Relaxed structures from a DFT study of cyclo[C(CF3)CHC(CF3)OSiHO] adsorbed on Cu(111)

They can include metastable forms and reference structures, such as a clean host or a free molecule. Learned potentials proposed many of the starting structures, and made any amorphous part.

A slab (C5Cu100F6H2O2Si), relaxed in rev-vdW-DF2 with the first 50 atoms held:
116
Lattice="12.7551 0 0 -6.3776 11.0463 0 0 0 25" pbc="T T F"
Cu 1.275 0.736 6
Cu 3.826 0.736 6
Cu 6.378 0.736 6
Cu 8.929 0.736 6
Cu 11.48 0.736 6
Cu 0 2.946 6
Cu 2.551 2.946 6
Cu 5.102 2.946 6
Cu 7.653 2.946 6
Cu 10.204 2.946 6
Cu -1.276 5.155 6
Cu 1.275 5.155 6
Cu 3.826 5.155 6
Cu 6.378 5.155 6
Cu 8.929 5.155 6
Cu -2.551 7.364 6
Cu 0 7.364 6
Cu 2.551 7.364 6
Cu 5.102 7.364 6
Cu 7.653 7.364 6
Cu -3.827 9.573 6
Cu -1.276 9.573 6
Cu 1.275 9.573 6
Cu 3.826 9.573 6
Cu 6.378 9.573 6
Cu 0 0 8.083
Cu 2.551 0 8.083
Cu 5.102 0 8.083
Cu 7.653 0 8.083
Cu 10.204 0 8.083
Cu -1.276 2.209 8.083
Cu 1.276 2.209 8.083
Cu 3.826 2.209 8.083
Cu 6.378 2.209 8.083
Cu 8.929 2.209 8.083
Cu -2.551 4.418 8.083
Cu 0 4.418 8.083
Cu 2.551 4.418 8.083
Cu 5.102 4.418 8.083
Cu 7.653 4.418 8.083
Cu -3.827 6.628 8.083
Cu -1.276 6.628 8.083
Cu 1.275 6.628 8.083
Cu 3.826 6.628 8.083
Cu 6.378 6.628 8.083
Cu -5.102 8.837 8.083
Cu -2.551 8.837 8.083
Cu 0 8.837 8.083
Cu 2.551 8.837 8.083
Cu 5.102 8.837 8.083
Cu -0.005 1.475 10.146
Cu 2.548 1.476 10.143
Cu 5.092 1.477 10.149
Cu 7.647 1.472 10.146
Cu -1.279 3.684 10.149
Cu 6.37 3.686 10.148
Cu 8.927 3.684 10.149
Cu -2.55 5.895 10.148
Cu -3.832 8.105 10.147
Cu -1.286 8.106 10.147
Cu 1.262 8.11 10.116
Cu 3.839 8.104 10.115
Cu -5.108 10.312 10.147
Cu -2.559 10.312 10.147
Cu 10.198 1.473 10.151
Cu 1.276 3.693 10.158
Cu 3.819 3.707 10.174
Cu 0.012 5.893 10.163
Cu 2.564 5.889 10.194
Cu 5.08 5.891 10.189
Cu 7.647 5.893 10.151
Cu 6.371 8.099 10.157
Cu -0.005 10.31 10.154
Cu 2.548 10.302 10.158
Cu 5.088 10.307 10.165
Cu 2.529 7.452 12.132
Cu 1.263 0.737 12.211
Cu 3.813 0.732 12.209
Cu 6.368 0.74 12.213
Cu 8.921 0.743 12.209
Cu 11.468 0.738 12.211
Cu -0.012 2.946 12.209
Cu 2.532 2.925 12.189
Cu 5.101 2.928 12.195
Cu 7.659 2.941 12.202
Cu 10.201 2.949 12.213
Cu -1.282 5.158 12.206
Cu 1.274 5.165 12.249
Cu 6.399 5.151 12.201
Cu 8.934 5.159 12.207
Cu -2.563 7.371 12.208
Cu -0.019 7.381 12.19
Cu 5.111 7.397 12.223
Cu 7.654 7.373 12.209
Cu -3.838 9.579 12.213
Cu -1.295 9.581 12.215
Cu 1.243 9.599 12.23
Cu 6.377 9.587 12.216
Cu 3.808 9.572 12.268
Cu 3.857 5.136 12.396
Si 3.158 7.975 14.307
C 3.924 5.44 14.464
O 4.291 6.783 14.72
C 2.54 5.101 14.847
F 6.214 4.858 14.889
F 4.72 3.25 15.009
H 2.295 4.046 14.973
O 1.774 7.367 15.13
H 3.535 9.161 15.122
C 4.926 4.58 15.226
C 1.604 6.034 15.193
F -0.761 6.301 15.153
F 0.026 4.322 15.667
C 0.262 5.65 15.773
F 4.832 4.774 16.564
F 0.194 5.979 17.084

A slab (C5Cu100F6H2O2Si), relaxed in rev-vdW-DF2 with the first 50 atoms held:
116
Lattice="12.7551 0 0 -6.3776 11.0463 0 0 0 25" pbc="T T F"
Cu 1.275 0.736 6
Cu 3.826 0.736 6
Cu 6.378 0.736 6
Cu 8.929 0.736 6
Cu 11.48 0.736 6
Cu 0 2.946 6
Cu 2.551 2.946 6
Cu 5.102 2.946 6
Cu 7.653 2.946 6
Cu 10.204 2.946 6
Cu -1.276 5.155 6
Cu 1.275 5.155 6
Cu 3.826 5.155 6
Cu 6.378 5.155 6
Cu 8.929 5.155 6
Cu -2.551 7.364 6
Cu 0 7.364 6
Cu 2.551 7.364 6
Cu 5.102 7.364 6
Cu 7.653 7.364 6
Cu -3.827 9.573 6
Cu -1.276 9.573 6
Cu 1.275 9.573 6
Cu 3.826 9.573 6
Cu 6.378 9.573 6
Cu 0 0 8.083
Cu 2.551 0 8.083
Cu 5.102 0 8.083
Cu 7.653 0 8.083
Cu 10.204 0 8.083
Cu -1.276 2.209 8.083
Cu 1.276 2.209 8.083
Cu 3.826 2.209 8.083
Cu 6.378 2.209 8.083
Cu 8.929 2.209 8.083
Cu -2.551 4.418 8.083
Cu 0 4.418 8.083
Cu 2.551 4.418 8.083
Cu 5.102 4.418 8.083
Cu 7.653 4.418 8.083
Cu -3.827 6.628 8.083
Cu -1.276 6.628 8.083
Cu 1.275 6.628 8.083
Cu 3.826 6.628 8.083
Cu 6.378 6.628 8.083
Cu -5.102 8.837 8.083
Cu -2.551 8.837 8.083
Cu 0 8.837 8.083
Cu 2.551 8.837 8.083
Cu 5.102 8.837 8.083
Cu 2.55 1.476 10.148
Cu 1.267 3.686 10.147
Cu 3.814 3.687 10.147
Cu 6.361 3.692 10.114
Cu 8.939 3.685 10.115
Cu -0.008 5.893 10.147
Cu 2.541 5.893 10.146
Cu -1.282 8.102 10.146
Cu 1.271 8.103 10.142
Cu 3.816 8.104 10.149
Cu 6.371 8.1 10.146
Cu -5.106 10.312 10.149
Cu -2.556 10.311 10.149
Cu 5.093 10.314 10.148
Cu -0.009 1.474 10.152
Cu 5.113 1.474 10.165
Cu 7.663 1.47 10.194
Cu 10.179 1.472 10.19
Cu -1.284 3.68 10.156
Cu -2.566 5.888 10.165
Cu 5.095 5.891 10.154
Cu 7.649 5.884 10.158
Cu -3.833 8.101 10.15
Cu -0.002 10.322 10.159
Cu 2.542 10.334 10.173
Cu 7.626 3.035 12.128
Cu 1.276 0.74 12.208
Cu 3.816 0.739 12.205
Cu 11.495 0.733 12.205
Cu -0.003 2.954 12.211
Cu 2.535 2.952 12.207
Cu 5.08 2.964 12.189
Cu 10.208 2.977 12.222
Cu -1.279 5.167 12.216
Cu 1.261 5.16 12.214
Cu 3.804 5.162 12.215
Cu 6.343 5.181 12.231
Cu -2.565 7.365 12.211
Cu -0.015 7.364 12.21
Cu 2.535 7.359 12.208
Cu 5.09 7.368 12.213
Cu 7.643 7.372 12.209
Cu 1.253 9.55 12.187
Cu -3.833 9.576 12.212
Cu -1.291 9.572 12.208
Cu 3.823 9.556 12.195
Cu 6.38 9.569 12.203
Cu 6.371 0.746 12.257
Cu 8.908 5.155 12.266
Cu 8.95 0.716 12.393
Si 8.2 3.539 14.313
C 8.96 1.004 14.464
O 9.325 2.344 14.734
C 7.57 0.666 14.828
F 11.242 0.411 14.913
H 0.945 10.657 14.949
F 3.364 9.855 15.008
F 4.268 1.866 15.135
O 6.808 2.931 15.124
H 8.573 4.723 15.134
C 9.95 0.137 15.233
C 6.634 1.598 15.176
F -1.323 10.932 15.647
C 5.29 1.215 15.754
F 9.841 0.325 16.572
F 5.222 1.542 17.066

A slab (C5Cu100F6H2O2Si), relaxed in rev-vdW-DF2 with the first 50 atoms held:
116
Lattice="12.7551 0 0 -6.3776 11.0463 0 0 0 25" pbc="T T F"
Cu 1.275 0.736 6
Cu 3.826 0.736 6
Cu 6.378 0.736 6
Cu 8.929 0.736 6
Cu 11.48 0.736 6
Cu 0 2.946 6
Cu 2.551 2.946 6
Cu 5.102 2.946 6
Cu 7.653 2.946 6
Cu 10.204 2.946 6
Cu -1.276 5.155 6
Cu 1.275 5.155 6
Cu 3.826 5.155 6
Cu 6.378 5.155 6
Cu 8.929 5.155 6
Cu -2.551 7.364 6
Cu 0 7.364 6
Cu 2.551 7.364 6
Cu 5.102 7.364 6
Cu 7.653 7.364 6
Cu -3.827 9.573 6
Cu -1.276 9.573 6
Cu 1.275 9.573 6
Cu 3.826 9.573 6
Cu 6.378 9.573 6
Cu 0 0 8.083
Cu 2.551 0 8.083
Cu 5.102 0 8.083
Cu 7.653 0 8.083
Cu 10.204 0 8.083
Cu -1.276 2.209 8.083
Cu 1.276 2.209 8.083
Cu 3.826 2.209 8.083
Cu 6.378 2.209 8.083
Cu 8.929 2.209 8.083
Cu -2.551 4.418 8.083
Cu 0 4.418 8.083
Cu 2.551 4.418 8.083
Cu 5.102 4.418 8.083
Cu 7.653 4.418 8.083
Cu -3.827 6.628 8.083
Cu -1.276 6.628 8.083
Cu 1.275 6.628 8.083
Cu 3.826 6.628 8.083
Cu 6.378 6.628 8.083
Cu -5.102 8.837 8.083
Cu -2.551 8.837 8.083
Cu 0 8.837 8.083
Cu 2.551 8.837 8.083
Cu 5.102 8.837 8.083
Cu -0.005 1.478 10.143
Cu 7.647 1.478 10.148
Cu 10.195 1.479 10.15
Cu -1.279 3.687 10.148
Cu 8.921 3.686 10.15
Cu 2.544 5.889 10.149
Cu 5.114 5.907 10.096
Cu -3.829 8.098 10.144
Cu -1.28 8.098 10.149
Cu 1.266 8.106 10.146
Cu -5.103 10.316 10.148
Cu -2.559 10.314 10.147
Cu -0.008 10.315 10.148
Cu 5.097 10.315 10.148
Cu 2.545 1.494 10.173
Cu 5.093 1.486 10.165
Cu 1.289 3.68 10.194
Cu 3.807 3.672 10.171
Cu 6.361 3.693 10.16
Cu -2.556 5.893 10.15
Cu 0.006 5.883 10.166
Cu 7.638 5.889 10.168
Cu 3.825 8.102 10.15
Cu 6.375 8.101 10.153
Cu 2.546 10.315 10.15
Cu 3.874 5.223 12.125
Cu 1.243 0.726 12.19
Cu 3.821 0.718 12.197
Cu 6.374 0.736 12.211
Cu 8.915 0.746 12.216
Cu 11.455 0.74 12.207
Cu -0.043 2.943 12.196
Cu 5.117 2.94 12.238
Cu 7.649 2.953 12.213
Cu 10.185 2.955 12.217
Cu -1.288 5.158 12.214
Cu 8.912 5.162 12.216
Cu -2.561 7.365 12.214
Cu -0.013 7.369 12.21
Cu 2.536 7.393 12.19
Cu 5.099 7.399 12.222
Cu 7.648 7.372 12.213
Cu -3.84 9.566 12.2
Cu -1.283 9.569 12.207
Cu 1.262 9.587 12.208
Cu 3.814 9.589 12.211
Cu 6.366 9.58 12.208
Cu 1.282 5.167 12.262
Cu 6.345 5.171 12.266
Cu 2.525 2.919 12.385
Si 4.75 4.928 14.289
C 2.824 3.088 14.446
O 4.194 3.369 14.672
C 1.908 4.18 14.833
F 3.347 0.79 14.904
F 1.24 1.396 15.037
H 0.854 3.928 14.961
H 5.975 5.107 15.116
O 3.593 5.876 15.137
C 2.52 1.817 15.234
C 2.325 5.428 15.193
F 1.506 7.663 15.169
F 0.088 6.073 15.68
C 1.383 6.455 15.783
F 2.665 2.01 16.568
F 1.652 6.654 17.094

A slab (C5Cu100F6H2O2Si), relaxed in rev-vdW-DF2 with the first 50 atoms held:
116
Lattice="12.7551 0 0 -6.3776 11.0463 0 0 0 25" pbc="T T F"
Cu 1.275 0.736 6
Cu 3.826 0.736 6
Cu 6.378 0.736 6
Cu 8.929 0.736 6
Cu 11.48 0.736 6
Cu 0 2.946 6
Cu 2.551 2.946 6
Cu 5.102 2.946 6
Cu 7.653 2.946 6
Cu 10.204 2.946 6
Cu -1.276 5.155 6
Cu 1.275 5.155 6
Cu 3.826 5.155 6
Cu 6.378 5.155 6
Cu 8.929 5.155 6
Cu -2.551 7.364 6
Cu 0 7.364 6
Cu 2.551 7.364 6
Cu 5.102 7.364 6
Cu 7.653 7.364 6
Cu -3.827 9.573 6
Cu -1.276 9.573 6
Cu 1.275 9.573 6
Cu 3.826 9.573 6
Cu 6.378 9.573 6
Cu 0 0 8.083
Cu 2.551 0 8.083
Cu 5.102 0 8.083
Cu 7.653 0 8.083
Cu 10.204 0 8.083
Cu -1.276 2.209 8.083
Cu 1.276 2.209 8.083
Cu 3.826 2.209 8.083
Cu 6.378 2.209 8.083
Cu 8.929 2.209 8.083
Cu -2.551 4.418 8.083
Cu 0 4.418 8.083
Cu 2.551 4.418 8.083
Cu 5.102 4.418 8.083
Cu 7.653 4.418 8.083
Cu -3.827 6.628 8.083
Cu -1.276 6.628 8.083
Cu 1.275 6.628 8.083
Cu 3.826 6.628 8.083
Cu 6.378 6.628 8.083
Cu -5.102 8.837 8.083
Cu -2.551 8.837 8.083
Cu 0 8.837 8.083
Cu 2.551 8.837 8.083
Cu 5.102 8.837 8.083
Cu 2.544 1.476 10.148
Cu 5.1 1.475 10.149
Cu 7.65 1.474 10.149
Cu 6.378 3.686 10.148
Cu -2.565 5.901 10.116
Cu 0.012 5.894 10.115
Cu 5.096 5.895 10.147
Cu 7.642 5.897 10.147
Cu 3.82 8.102 10.147
Cu 6.369 8.102 10.147
Cu -5.112 10.314 10.149
Cu -2.557 10.309 10.146
Cu 2.546 10.311 10.146
Cu 5.099 10.312 10.143
Cu -0.008 1.497 10.174
Cu 10.204 1.484 10.158
Cu -1.262 3.679 10.193
Cu 1.253 3.682 10.189
Cu 3.82 3.684 10.151
Cu 8.939 3.684 10.163
Cu 2.544 5.89 10.157
Cu -3.832 8.101 10.154
Cu -1.278 8.093 10.158
Cu 1.261 8.098 10.165
Cu -0.006 10.31 10.151
Cu -1.299 5.242 12.131
Cu 1.274 0.719 12.195
Cu 3.832 0.731 12.201
Cu 6.374 0.739 12.213
Cu 8.917 0.736 12.209
Cu 11.46 0.715 12.189
Cu 2.571 2.942 12.201
Cu 5.106 2.949 12.208
Cu 7.646 2.948 12.206
Cu 10.202 2.956 12.247
Cu 1.283 5.188 12.223
Cu 3.827 5.164 12.209
Cu 6.365 5.162 12.208
Cu 8.909 5.172 12.189
Cu -2.584 7.39 12.23
Cu 2.55 7.377 12.216
Cu 5.09 7.37 12.213
Cu 7.633 7.372 12.215
Cu -3.837 9.577 12.213
Cu -1.284 9.58 12.209
Cu 1.264 9.574 12.211
Cu 3.813 9.574 12.211
Cu 6.363 9.569 12.209
Cu -0.02 7.363 12.268
Cu 0.029 2.927 12.397
Si -0.673 5.768 14.306
C 0.093 3.232 14.466
O 0.461 4.576 14.72
C -1.289 2.894 14.849
F 2.384 2.65 14.888
F 0.89 1.043 15.013
H 11.221 1.839 14.976
F 8.164 4.085 15.144
O -2.055 5.159 15.129
H -0.295 6.953 15.123
C 1.097 2.373 15.227
C 10.53 3.826 15.194
F 8.956 2.114 15.68
C 9.187 3.444 15.774
F 1.005 2.569 16.565
F 9.113 3.786 17.081
